Relaxed surfaces of LaGaAl (P6/mmm)

Miller indices refer to the conventional cell with roughly a = 4.4 Å, c = 9.0 Å. A slab's termination, or an adsorbate's site, needn't be the most stable one. Unless it was free, the lattice is the bulk crystal's, which may come from another functional.

A (10-12) slab (10 Al, 10 Ga and 10 La atoms), relaxed in r2SCAN:
30
Lattice="4.3755 0 0 0 11.7688 0 0 0 28.2025" pbc="T T F"
Al 0 5.435 7.957
Ga 2.188 11.273 8.106
La 0 1.72 8.266
La 2.188 7.743 8.353
Al 2.188 4.367 8.736
Ga 0 10.251 8.9
Al 2.188 2.58 10.606
Ga 0 8.427 10.685
La 0 5.151 11.231
La 2.188 10.986 11.273
Al 0 1.816 11.651
Ga 2.188 7.733 11.744
Al 0 0.206 13.613
Ga 2.188 6.037 13.594
La 2.188 2.752 14.083
La 0 8.584 14.12
Ga 0 5.3 14.608
Al 2.188 11.13 14.589
Ga 0 3.604 16.458
Al 2.188 9.52 16.551
La 0 0.351 16.93
La 2.188 6.186 16.972
Ga 2.188 2.91 17.518
Al 0 8.756 17.597
Ga 2.188 1.085 19.303
Al 0 6.97 19.466
La 0 3.594 19.849
La 2.188 9.617 19.937
Ga 0 0.064 20.096
Al 2.188 5.902 20.246

A (0001) slab (4 Al, 4 Ga and 4 La atoms), relaxed in r2SCAN with the first 6 atoms held:
12
Lattice="4.3755 0 0 -2.1878 3.7893 0 0 0 31.42" pbc="T T F"
Al 2.188 1.263 12.322
Al 0 2.526 12.322
La 0 0 14.596
Ga 2.188 1.263 16.824
Ga 0 2.526 16.824
La 0 0 19.051
Ga 2.188 1.263 8.169
Ga 0 2.526 8.169
La 0 0 10.022
Al 2.188 1.263 21.356
Al 0 2.526 21.356
La 0 0 23.383

A (10-13) slab (10 Al, 10 Ga and 10 La atoms), relaxed in r2SCAN with the first 10 atoms held:
30
Lattice="4.3755 0 0 2.1878 14.5017 0 0 0 27.2258" pbc="T T F"
Al 4.376 0.815 12.133
La 4.376 4.207 12.348
Ga 4.376 7.571 12.525
Ga 2.188 6.58 13.31
La 2.188 9.944 13.487
Al 2.188 13.336 13.702
Al 4.376 12.346 14.486
La 2.188 1.237 14.7
Ga 2.188 4.6 14.878
Ga 4.376 3.61 15.662
Ga 4.376 14.222 8.406
La 4.376 1.732 8.77
Ga 2.188 13.096 9.098
Al 4.376 5.201 9.213
Al 2.188 4.039 9.874
La 2.188 7.309 9.992
Ga 2.188 10.735 10.377
Ga 4.376 9.616 11.017
Al 2.188 1.803 11.207
La 4.376 12.841 11.274
La 4.376 6.967 15.787
Al 4.376 10.392 16.121
Al 2.188 9.362 16.911
La 2.188 12.786 17.062
Ga 4.376 1.552 17.175
Ga 2.188 0.383 17.769
La 2.188 3.861 18.124
Al 2.188 7.238 18.433
Al 4.376 6.03 18.971
La 4.376 9.436 19.178

A (11-24) slab (14 Al, 14 Ga and 14 La atoms), relaxed in r2SCAN:
42
Lattice="7.5786 0 0 0 12.5558 0 0 0 25.0857" pbc="T T F"
La 0 1.627 7.848
Al 1.255 5.097 7.957
Al 6.324 5.097 7.957
La 0 8.064 8.012
Ga 1.232 11.332 8.218
Ga 6.347 11.332 8.218
La 3.789 0.031 9.336
Al 2.508 3.299 9.318
Al 5.071 3.299 9.318
La 3.789 6.409 9.421
Ga 2.527 9.587 9.533
Ga 5.052 9.587 9.533
Al 1.29 1.647 10.847
Al 6.288 1.647 10.847
Ga 1.283 7.954 10.981
Ga 6.296 7.954 10.981
La 0 4.823 11.061
La 0 11.031 11.205
Al 2.533 0.179 12.543
Al 5.046 0.179 12.543
La 3.789 3.331 12.463
Ga 2.545 6.457 12.543
Ga 5.034 6.457 12.543
La 3.789 9.583 12.623
La 0 1.882 13.881
La 0 8.091 14.024
Ga 1.283 4.959 14.104
Ga 6.296 4.959 14.104
Al 1.29 11.266 14.239
Al 6.288 11.266 14.239
Ga 2.527 3.326 15.553
Ga 5.052 3.326 15.553
La 3.789 6.504 15.665
La 3.789 0.327 15.75
Al 2.508 9.614 15.768
Al 5.071 9.614 15.768
Ga 1.232 1.581 16.868
Ga 6.347 1.581 16.868
La 0 4.849 17.074
Al 1.255 7.816 17.129
Al 6.324 7.816 17.129
La 0 11.286 17.237

A (10-13) slab (20 Al, 20 Ga and 20 La atoms), relaxed in r2SCAN:
60
Lattice="4.3755 0 0 0 29.0033 0 0 0 28.1878" pbc="T T F"
Ga 2.188 28.874 8.542
La 0 1.908 8.603
La 2.188 16.264 8.96
Al 0 5.316 9.227
Al 2.188 19.66 9.204
Ga 0 27.773 9.26
Al 0 18.46 9.743
Al 2.188 4.126 9.832
La 2.188 7.414 10.057
La 0 21.8 10.11
Ga 2.188 10.807 10.546
Ga 0 25.26 10.594
Al 2.188 1.807 11.03
La 0 12.889 11.139
Ga 2.188 24.108 11.105
Ga 0 9.66 11.155
Al 0 16.304 11.205
La 2.188 27.293 11.315
Al 0 0.731 11.878
Al 2.188 15.297 12.04
La 0 4.148 12.306
La 2.188 18.72 12.4
Ga 0 7.497 12.471
Ga 2.188 22.067 12.567
Ga 2.188 6.615 13.366
Ga 0 21.127 13.397
La 2.188 9.889 13.627
Al 2.188 13.275 13.615
Al 0 27.826 13.639
La 0 24.417 13.737
La 2.188 1.266 14.451
Al 2.188 26.859 14.549
Al 0 12.407 14.573
La 0 15.793 14.561
Ga 2.188 4.555 14.791
Ga 0 19.067 14.822
Ga 0 3.615 15.62
Ga 2.188 18.185 15.716
La 0 6.962 15.787
La 2.188 21.534 15.882
Al 0 10.385 16.148
Al 2.188 24.951 16.309
La 0 27.393 16.873
Al 2.188 9.378 16.983
La 2.188 12.794 17.049
Ga 2.188 16.022 17.033
Ga 0 1.574 17.082
Al 0 23.875 17.157
Ga 2.188 0.422 17.594
Ga 0 14.876 17.642
La 2.188 3.882 18.078
La 0 18.268 18.131
Al 2.188 7.222 18.445
Al 0 21.557 18.356
Ga 2.188 26.913 18.927
Al 0 6.023 18.984
Al 2.188 20.366 18.961
La 0 9.418 19.227
La 2.188 23.774 19.585
Ga 0 25.811 19.646
